Relaxed structures: P42/mnm V8N(110) on Fd-3m Ge(110)

2 cells of V8N(110) on 3 of Ge(110), with [001] along [001]; the film is strained by −2.1% and −4.2% in the plane and +3.0% along its normal. The learned potential PET-MAD placed the film on the substrate, for up to three pairs of terminations. DFT then relaxed up to 6 Å on each side of the interface, with the rest of the substrate held and the rest of the film rigid, and the same atoms of each slab alone.

The interface (66 Ge, 6 H, 8 N and 64 V atoms), relaxed in r2SCAN+rVV10:
144
Lattice="0 5.658 0 -12.0024 0 0 0 0 48" pbc="T T F"
H -11.991 1.942 6.759
H -7.991 1.942 6.759
H -3.99 1.942 6.759
H -10.001 5.136 6.755
H -6 5.136 6.755
H -1.999 5.136 6.755
Ge -11.999 2.852 8.001
Ge -7.998 2.852 8.001
Ge -3.997 2.852 8.001
Ge -9.998 4.229 8.001
Ge -5.997 4.229 8.001
Ge -1.997 4.229 8.001
Ge -9.998 0.001 9.973
Ge -5.998 0.001 9.973
Ge -1.997 0.001 9.973
Ge -11.998 1.418 9.972
Ge -7.998 1.418 9.972
Ge -3.997 1.418 9.972
Ge -12.001 2.829 11.975
Ge -8 2.829 11.975
Ge -3.999 2.829 11.975
Ge -9.999 4.246 11.974
Ge -5.999 4.246 11.974
Ge -1.998 4.246 11.974
Ge -10.002 0 13.975
Ge -6.001 0 13.975
Ge -2 0 13.975
Ge -8.002 1.415 13.975
Ge -4.001 1.415 13.975
Ge 0 1.415 13.975
Ge -8.002 2.829 15.976
Ge -4.001 2.829 15.976
Ge 0 2.829 15.976
Ge -10.002 4.244 15.976
Ge -6.001 4.244 15.976
Ge -2 4.244 15.976
Ge -10.002 0 17.976
Ge -6.001 0 17.976
Ge -2 0 17.976
Ge -8.002 1.415 17.976
Ge -4.001 1.415 17.976
Ge 0 1.415 17.976
Ge -8.002 2.829 19.977
Ge -4.001 2.829 19.977
Ge 0 2.829 19.977
Ge -10.002 4.244 19.977
Ge -6.001 4.244 19.977
Ge -2 4.244 19.977
Ge -10.002 0 21.977
Ge -6.001 0 21.977
Ge -2 0 21.977
Ge -8.002 1.415 21.977
Ge -4.001 1.415 21.977
Ge 0 1.415 21.977
Ge -8.045 2.942 23.886
Ge -5.935 4.111 23.864
Ge -3.894 2.767 23.983
Ge -10.072 4.277 23.962
Ge -0.039 2.758 24.118
Ge -1.954 4.269 24.07
Ge -6.028 0 25.675
Ge -10.047 0.217 25.828
Ge -3.874 1.141 25.849
Ge -7.908 1.543 25.842
Ge -0.154 1.373 26.278
Ge -1.985 5.264 26.377
Ge -9.773 4.328 27.621
Ge -3.795 2.672 27.724
Ge -6.724 2.353 27.918
Ge -6.719 5.061 27.906
V -2.12 1.101 28.84
Ge -11.387 1.144 28.938
V -2.364 4.217 28.915
V -8.53 0.914 28.964
Ge -11.695 3.854 28.978
V -5.071 0.872 29.176
V -8.256 3.725 29.332
V -5.235 3.781 29.425
V -9.874 5.232 30.414
V -9.869 2.42 30.488
V -0.985 2.485 30.517
V -0.92 5.389 30.488
V -3.768 2.395 30.602
V -6.842 2.328 30.672
V -6.852 5.244 30.665
V -3.772 5.274 30.684
V -11.346 1.051 31.817
V -11.375 3.875 31.803
V -8.433 0.994 32.058
V -2.308 1.056 32.092
V -8.416 3.832 32.095
V -2.322 3.877 32.078
V -5.366 0.987 32.266
V -5.372 3.813 32.285
N -11.371 1.029 33.736
V -9.987 2.436 33.687
V -7.246 2.402 33.717
N -5.363 2.411 33.714
V -3.484 2.419 33.711
V -0.75 2.45 33.705
N -11.366 3.855 33.732
N -5.362 5.245 33.714
V -3.479 5.249 33.708
V -9.987 5.266 33.696
V -7.246 5.254 33.715
V -0.744 5.274 33.709
V -5.364 1.009 35.153
V -5.364 3.838 35.153
V -8.435 1.008 35.356
V -2.293 1.012 35.354
V -8.435 3.837 35.356
V -2.293 3.841 35.354
V -11.364 1.012 35.662
V -11.364 3.841 35.662
V -6.887 2.423 36.782
V -3.838 2.425 36.78
V -6.887 5.252 36.782
V -3.838 5.254 36.78
V -9.83 2.425 36.944
V -0.896 2.424 36.945
V -9.83 5.254 36.944
V -0.896 5.253 36.945
V -5.364 1.01 38.134
V -5.364 3.839 38.134
V -8.319 1.01 38.364
V -2.408 1.007 38.364
V -8.319 3.839 38.364
V -2.408 3.836 38.364
V -11.365 1.009 38.541
V -11.365 3.838 38.541
V -4.052 2.428 39.849
V -4.052 5.257 39.849
N -11.362 2.423 39.948
V -6.681 2.429 39.857
N -11.362 5.252 39.948
V -6.681 5.258 39.857
V -9.42 2.423 40.059
V -1.307 2.418 40.058
V -1.307 5.247 40.058
V -9.42 5.252 40.059
N -5.366 1.014 40.222
N -5.366 3.844 40.222
V -11.378 1.006 41.241
V -11.378 3.835 41.241

The strained slab of P42/mnm V8N(110) alone (8 N and 64 V atoms), relaxed in r2SCAN+rVV10:
72
Lattice="0 5.658 0 -12.0024 0 0 0 0 25.6" pbc="T T F"
V -8.106 0.972 6.775
V -5.35 0.969 6.843
V -2.595 0.969 6.775
V -8.106 3.801 6.775
V -5.352 3.798 6.843
V -2.596 3.798 6.775
V -9.789 2.389 7.952
V -0.912 2.389 7.952
V -9.79 5.219 7.952
V -0.912 5.218 7.952
V -6.868 2.386 8.282
V -3.833 2.386 8.282
V -6.868 5.215 8.282
V -3.833 5.215 8.282
V -11.351 0.978 9.358
V -11.351 3.807 9.358
V -8.447 0.973 9.622
V -2.253 0.974 9.622
V -8.447 3.802 9.622
V -2.253 3.803 9.622
V -5.351 0.973 9.855
V -5.351 3.802 9.855
N -11.351 0.976 11.294
V -9.97 2.391 11.265
V -7.235 2.387 11.284
N -5.351 2.388 11.293
V -3.466 2.389 11.283
V -0.731 2.391 11.264
N -11.351 3.805 11.294
V -9.97 5.22 11.264
V -7.235 5.216 11.284
N -5.351 5.217 11.293
V -3.466 5.218 11.283
V -0.731 5.22 11.265
V -5.35 0.973 12.722
V -5.35 3.802 12.722
V -8.421 0.973 12.925
V -2.28 0.977 12.923
V -8.421 3.801 12.925
V -2.28 3.806 12.923
V -11.351 0.976 13.231
V -11.351 3.805 13.231
V -3.824 2.389 14.349
V -3.824 5.218 14.349
V -6.874 2.388 14.351
V -6.874 5.216 14.351
V -9.816 2.389 14.514
V -0.882 2.388 14.514
V -9.816 5.218 14.514
V -0.882 5.217 14.514
V -5.351 0.974 15.703
V -5.351 3.803 15.703
V -8.305 0.974 15.933
V -2.395 0.972 15.933
V -8.305 3.803 15.933
V -2.395 3.801 15.933
V -11.352 0.974 16.11
V -11.352 3.803 16.11
V -6.668 2.394 17.426
V -4.038 2.392 17.418
V -6.668 5.223 17.426
V -4.038 5.221 17.418
N -11.348 2.387 17.517
N -11.348 5.216 17.517
V -9.407 2.388 17.628
V -1.293 2.383 17.628
V -9.407 5.217 17.628
V -1.293 5.212 17.628
N -5.353 0.979 17.791
N -5.353 3.808 17.791
V -11.365 0.97 18.81
V -11.365 3.799 18.81

The interface (66 Ge, 6 H, 8 N and 64 V atoms), relaxed in r2SCAN+rVV10:
144
Lattice="0 5.658 0 -12.0024 0 0 0 0 48" pbc="T T F"
H -11.991 1.942 6.58
H -7.991 1.942 6.58
H -3.99 1.942 6.58
H -10.001 5.136 6.577
H -6 5.136 6.577
H -1.999 5.136 6.577
Ge -11.999 2.852 7.822
Ge -7.998 2.852 7.822
Ge -3.997 2.852 7.822
Ge -9.998 4.229 7.822
Ge -5.997 4.229 7.822
Ge -1.997 4.229 7.822
Ge -9.998 0.001 9.794
Ge -5.998 0.001 9.794
Ge -1.997 0.001 9.794
Ge -11.998 1.418 9.793
Ge -7.998 1.418 9.793
Ge -3.997 1.418 9.793
Ge -12.001 2.829 11.796
Ge -8 2.829 11.796
Ge -3.999 2.829 11.796
Ge -9.999 4.246 11.796
Ge -5.999 4.246 11.796
Ge -1.998 4.246 11.796
Ge -10.002 0 13.797
Ge -6.001 0 13.797
Ge -2 0 13.797
Ge -8.002 1.415 13.797
Ge -4.001 1.415 13.797
Ge 0 1.415 13.797
Ge -8.002 2.829 15.797
Ge -4.001 2.829 15.797
Ge 0 2.829 15.797
Ge -10.002 4.244 15.797
Ge -6.001 4.244 15.797
Ge -2 4.244 15.797
Ge -10.002 0 17.798
Ge -6.001 0 17.798
Ge -2 0 17.798
Ge -8.002 1.415 17.798
Ge -4.001 1.415 17.798
Ge 0 1.415 17.798
Ge -8.002 2.829 19.798
Ge -4.001 2.829 19.798
Ge 0 2.829 19.798
Ge -10.002 4.244 19.798
Ge -6.001 4.244 19.798
Ge -2 4.244 19.798
Ge -10.002 0 21.798
Ge -6.001 0 21.798
Ge -2 0 21.798
Ge -8.002 1.415 21.798
Ge -4.001 1.415 21.798
Ge 0 1.415 21.798
Ge -1.992 4.133 23.713
Ge -11.994 2.726 23.831
Ge -7.969 2.915 23.761
Ge -4.06 2.889 23.773
Ge -10.021 4.183 23.757
Ge -6.008 4.389 23.887
Ge -0.022 1.147 25.741
Ge -3.87 1.476 25.75
Ge -2.086 5.469 25.697
Ge -9.875 5.568 25.741
Ge -8.073 1.564 25.765
Ge -6.015 0.228 25.929
Ge -0.034 2.145 27.926
Ge -8.909 4.738 27.931
Ge -2.973 2.127 28.018
Ge -8.972 2.184 28.02
Ge -6.427 4.566 27.954
Ge -2.852 4.832 27.973
V -4.675 0.67 29.206
V -10.53 0.571 29.307
V -4.688 3.468 29.255
V -10.585 3.533 29.375
V -1.455 0.654 29.558
V -1.402 3.501 29.563
N -7.551 0.711 30.773
V -3.428 2.064 30.845
N -7.554 3.531 30.791
V -8.85 2.123 30.949
V -6.24 2.124 30.925
N -1.52 2.083 30.925
V -3.453 4.917 30.859
N -1.56 4.911 30.943
V -6.239 4.951 30.881
V -11.613 2.06 30.988
V -11.672 4.926 31.005
V -8.873 4.955 30.965
V -1.569 3.491 32.349
V -1.567 0.673 32.355
V -4.616 0.682 32.502
V -4.618 3.514 32.482
V -10.448 0.686 32.587
V -10.46 3.507 32.568
V -7.518 0.706 32.82
V -7.526 3.542 32.825
V -3.098 2.095 33.953
V -0.007 2.095 33.969
V -3.102 4.924 33.962
V -0.005 4.922 33.985
V -9.072 2.111 34.143
V -5.998 2.11 34.127
V -9.075 4.936 34.143
V -5.996 4.94 34.131
V -1.546 0.685 35.27
V -1.546 3.514 35.27
V -10.619 0.682 35.577
V -4.477 0.688 35.579
V -10.619 3.511 35.577
V -4.477 3.517 35.579
V -7.549 0.686 35.738
V -7.549 3.515 35.738
N -1.547 0.685 37.214
V -9.432 2.097 37.195
N -7.551 2.1 37.165
V -5.669 2.102 37.195
V -2.922 2.098 37.231
V -0.172 2.099 37.231
N -1.547 3.514 37.214
V -9.432 4.926 37.195
N -7.551 4.929 37.165
V -5.669 4.931 37.195
V -2.922 4.927 37.231
V -0.172 4.928 37.231
V -7.551 0.684 38.62
V -7.551 3.513 38.62
V -10.621 0.68 38.811
V -4.473 0.684 38.809
V -10.621 3.509 38.811
V -4.473 3.513 38.809
V -1.547 0.683 39.151
V -1.547 3.512 39.151
V -9.059 2.092 40.242
V -6.04 2.094 40.238
V -9.059 4.921 40.242
V -6.04 4.923 40.238
V -11.89 2.095 40.323
V -3.211 2.093 40.324
V -11.89 4.924 40.323
V -3.211 4.922 40.324
V -7.547 0.678 41.471
V -7.547 3.507 41.471

The strained slab of P42/mnm V8N(110) alone (8 N and 64 V atoms), relaxed in r2SCAN+rVV10:
72
Lattice="0 5.658 0 -12.0024 0 0 0 0 25.6" pbc="T T F"
V -10.747 0.686 6.742
V -4.331 0.687 6.742
V -10.748 3.515 6.741
V -4.331 3.516 6.741
V -1.54 0.687 6.952
V -1.54 3.516 6.952
N -7.54 0.687 7.975
N -7.54 3.516 7.975
V -8.867 2.101 8.199
V -6.212 2.101 8.2
V -8.867 4.93 8.199
V -6.212 4.93 8.2
V -11.634 2.101 8.312
V -3.446 2.102 8.314
N -1.539 2.101 8.262
V -11.634 4.93 8.312
V -3.447 4.931 8.313
N -1.539 4.93 8.262
V -1.538 0.687 9.723
V -1.538 3.516 9.723
V -10.416 0.686 9.899
V -4.664 0.687 9.901
V -10.416 3.515 9.899
V -4.664 3.517 9.901
V -7.54 0.687 10.069
V -7.54 3.516 10.069
V -11.99 2.099 11.324
V -3.089 2.101 11.326
V -11.99 4.928 11.324
V -3.089 4.93 11.326
V -9.059 2.099 11.46
V -6.021 2.102 11.461
V -9.059 4.928 11.46
V -6.021 4.931 11.461
V -1.538 0.685 12.605
V -1.538 3.514 12.605
V -10.611 0.682 12.912
V -4.468 0.688 12.914
V -10.611 3.511 12.912
V -4.468 3.517 12.914
V -7.54 0.686 13.073
V -7.54 3.515 13.073
N -1.538 0.685 14.549
V -9.424 2.098 14.53
N -7.543 2.1 14.5
V -5.66 2.102 14.53
N -1.538 3.514 14.549
V -9.424 4.927 14.53
N -7.543 4.929 14.5
V -5.66 4.931 14.53
V -2.913 2.098 14.566
V -0.163 2.099 14.566
V -2.913 4.927 14.566
V -0.163 4.928 14.566
V -7.542 0.684 15.955
V -7.542 3.513 15.955
V -10.612 0.681 16.146
V -4.464 0.684 16.144
V -10.612 3.51 16.146
V -4.464 3.513 16.144
V -1.538 0.683 16.486
V -1.538 3.512 16.486
V -9.05 2.092 17.576
V -6.031 2.095 17.573
V -9.05 4.921 17.576
V -6.031 4.923 17.573
V -11.881 2.095 17.658
V -3.202 2.093 17.659
V -11.881 4.924 17.658
V -3.202 4.922 17.659
V -7.538 0.678 18.806
V -7.538 3.507 18.806

The interface (66 Ge, 6 H, 8 N and 64 V atoms), relaxed in r2SCAN+rVV10:
144
Lattice="0 5.658 0 -12.0024 0 0 0 0 48" pbc="T T F"
H -11.991 1.942 6.794
H -7.991 1.942 6.794
H -3.99 1.942 6.794
H -10.001 5.136 6.791
H -6 5.136 6.791
H -1.999 5.136 6.791
Ge -11.999 2.852 8.037
Ge -7.998 2.852 8.037
Ge -3.997 2.852 8.037
Ge -9.998 4.229 8.036
Ge -5.997 4.229 8.036
Ge -1.997 4.229 8.036
Ge -9.998 0.001 10.008
Ge -5.998 0.001 10.008
Ge -1.997 0.001 10.008
Ge -11.998 1.418 10.008
Ge -7.998 1.418 10.008
Ge -3.997 1.418 10.008
Ge -12.001 2.829 12.01
Ge -8 2.829 12.01
Ge -3.999 2.829 12.01
Ge -9.999 4.246 12.01
Ge -5.999 4.246 12.01
Ge -1.998 4.246 12.01
Ge -10.002 0 14.011
Ge -6.001 0 14.011
Ge -2 0 14.011
Ge -8.002 1.415 14.011
Ge -4.001 1.415 14.011
Ge 0 1.415 14.011
Ge -8.002 2.829 16.011
Ge -4.001 2.829 16.011
Ge 0 2.829 16.011
Ge -10.002 4.244 16.011
Ge -6.001 4.244 16.011
Ge -2 4.244 16.011
Ge -10.002 0 18.012
Ge -6.001 0 18.012
Ge -2 0 18.012
Ge -8.002 1.415 18.012
Ge -4.001 1.415 18.012
Ge 0 1.415 18.012
Ge -8.002 2.829 20.012
Ge -4.001 2.829 20.012
Ge 0 2.829 20.012
Ge -10.002 4.244 20.012
Ge -6.001 4.244 20.012
Ge -2 4.244 20.012
Ge -10.002 0 22.012
Ge -6.001 0 22.012
Ge -2 0 22.012
Ge -8.002 1.415 22.012
Ge -4.001 1.415 22.012
Ge 0 1.415 22.012
Ge -0.028 2.918 23.95
Ge -4.046 2.814 23.977
Ge -9.964 4.24 24.005
Ge -6.043 4.242 24.04
Ge -2.066 4.217 23.967
Ge -8.011 2.769 24.086
Ge -0.152 1.395 25.81
Ge -10.126 0.089 25.936
Ge -4.03 1.397 25.948
Ge -2.076 5.593 25.955
Ge -6.038 5.655 26.061
Ge -8.024 1.483 26.251
Ge -11.118 4.298 27.652
Ge -3.733 2.84 27.86
Ge -11.993 1.968 28.173
Ge -5.629 4.505 28.187
Ge -1.656 4.476 28.165
Ge -7.215 2.612 28.362
V -9.765 0.19 29.124
V -9.673 2.929 29.115
V -4.969 2.178 30.126
V -2.278 2.215 30.059
N -3.609 0.783 30.294
V -11.614 4.449 30.315
V -7.59 4.451 30.266
N -3.64 3.569 30.42
N -9.577 4.415 30.407
V -7.654 1.48 30.48
V -11.585 1.595 30.526
N -9.61 1.592 30.486
V -4.941 5.019 30.571
V -2.324 5.009 30.557
V -9.616 0.165 31.883
V -9.591 3.044 31.858
V -6.53 3.178 32.045
V -0.692 0.358 32.14
V -0.742 3.19 32.062
V -6.536 0.353 32.162
V -3.611 0.734 32.355
V -3.615 3.395 32.358
V -11.162 1.748 33.505
V -8.082 1.737 33.511
V -11.154 4.57 33.498
V -8.075 4.557 33.509
V -5.158 4.729 33.68
V -2.081 4.729 33.682
V -5.163 1.915 33.764
V -2.067 1.912 33.777
V -9.622 0.353 34.814
V -9.623 3.19 34.815
V -6.692 0.406 35.122
V -0.549 0.412 35.123
V -6.692 3.235 35.122
V -0.549 3.241 35.123
V -3.621 0.41 35.323
V -3.621 3.239 35.323
V -5.516 1.821 36.747
N -3.624 1.824 36.733
V -1.73 1.826 36.747
V -5.516 4.65 36.747
N -3.624 4.653 36.733
V -1.73 4.655 36.747
N -9.622 0.409 36.764
V -10.995 1.822 36.757
V -8.248 1.824 36.758
N -9.622 3.238 36.764
V -10.995 4.651 36.757
V -8.248 4.653 36.758
V -3.623 0.408 38.167
V -3.623 3.237 38.167
V -6.713 0.406 38.396
V -0.527 0.407 38.394
V -6.713 3.235 38.396
V -0.527 3.236 38.394
V -9.62 0.409 38.708
V -9.62 3.238 38.708
V -5.118 1.82 39.743
V -2.124 1.818 39.741
V -5.118 4.649 39.743
V -2.124 4.647 39.741
V -11.203 1.816 40.049
V -11.203 4.645 40.049
V -8.045 1.821 40.056
V -8.045 4.65 40.056
V -3.623 0.405 41.163
V -3.623 3.233 41.163
V -6.383 0.406 41.256
V -0.862 0.398 41.253
V -6.383 3.235 41.256
V -0.862 3.227 41.253

The strained slab of P42/mnm V8N(110) alone (8 N and 64 V atoms), relaxed in r2SCAN+rVV10:
72
Lattice="0 5.658 0 -12.0024 0 0 0 0 25.6" pbc="T T F"
V -9.664 0.394 6.788
V -9.665 3.223 6.788
N -3.666 0.399 7.786
N -3.666 3.228 7.786
V -11.616 1.809 7.986
N -9.668 1.809 8.043
V -7.719 1.809 7.986
V -11.616 4.638 7.986
N -9.668 4.638 8.042
V -7.719 4.637 7.987
V -4.967 1.814 8.129
V -2.364 1.814 8.129
V -4.967 4.643 8.129
V -2.364 4.643 8.129
V -9.667 0.394 9.476
V -9.666 3.223 9.476
V -6.623 0.395 9.647
V -0.708 0.397 9.648
V -6.623 3.224 9.647
V -0.708 3.226 9.648
V -3.665 0.398 9.886
V -3.665 3.227 9.886
V -11.207 1.81 11.087
V -8.125 1.808 11.086
V -11.207 4.639 11.087
V -8.125 4.637 11.086
V -5.192 1.809 11.247
V -2.138 1.812 11.248
V -5.192 4.638 11.247
V -2.138 4.641 11.248
V -9.665 0.394 12.378
V -9.665 3.223 12.378
V -6.736 0.392 12.673
V -0.593 0.398 12.675
V -6.736 3.221 12.673
V -0.593 3.227 12.675
V -3.665 0.395 12.875
V -3.665 3.224 12.875
N -9.666 0.395 14.316
V -11.039 1.808 14.308
V -8.292 1.809 14.309
V -5.561 1.807 14.298
N -3.669 1.809 14.284
V -1.774 1.811 14.298
N -9.666 3.224 14.316
V -11.039 4.637 14.308
V -8.292 4.638 14.309
V -5.561 4.636 14.298
N -3.669 4.638 14.284
V -1.774 4.64 14.298
V -3.668 0.393 15.719
V -3.668 3.222 15.719
V -6.758 0.392 15.948
V -0.571 0.392 15.945
V -6.758 3.221 15.948
V -0.571 3.221 15.945
V -9.664 0.394 16.259
V -9.664 3.223 16.259
V -5.162 1.806 17.294
V -2.169 1.804 17.292
V -5.162 4.635 17.294
V -2.169 4.633 17.292
V -11.247 1.802 17.601
V -8.089 1.806 17.607
V -11.247 4.631 17.601
V -8.089 4.636 17.607
V -3.667 0.39 18.714
V -3.667 3.219 18.714
V -6.428 0.391 18.808
V -0.906 0.383 18.804
V -6.428 3.22 18.808
V -0.906 3.212 18.804
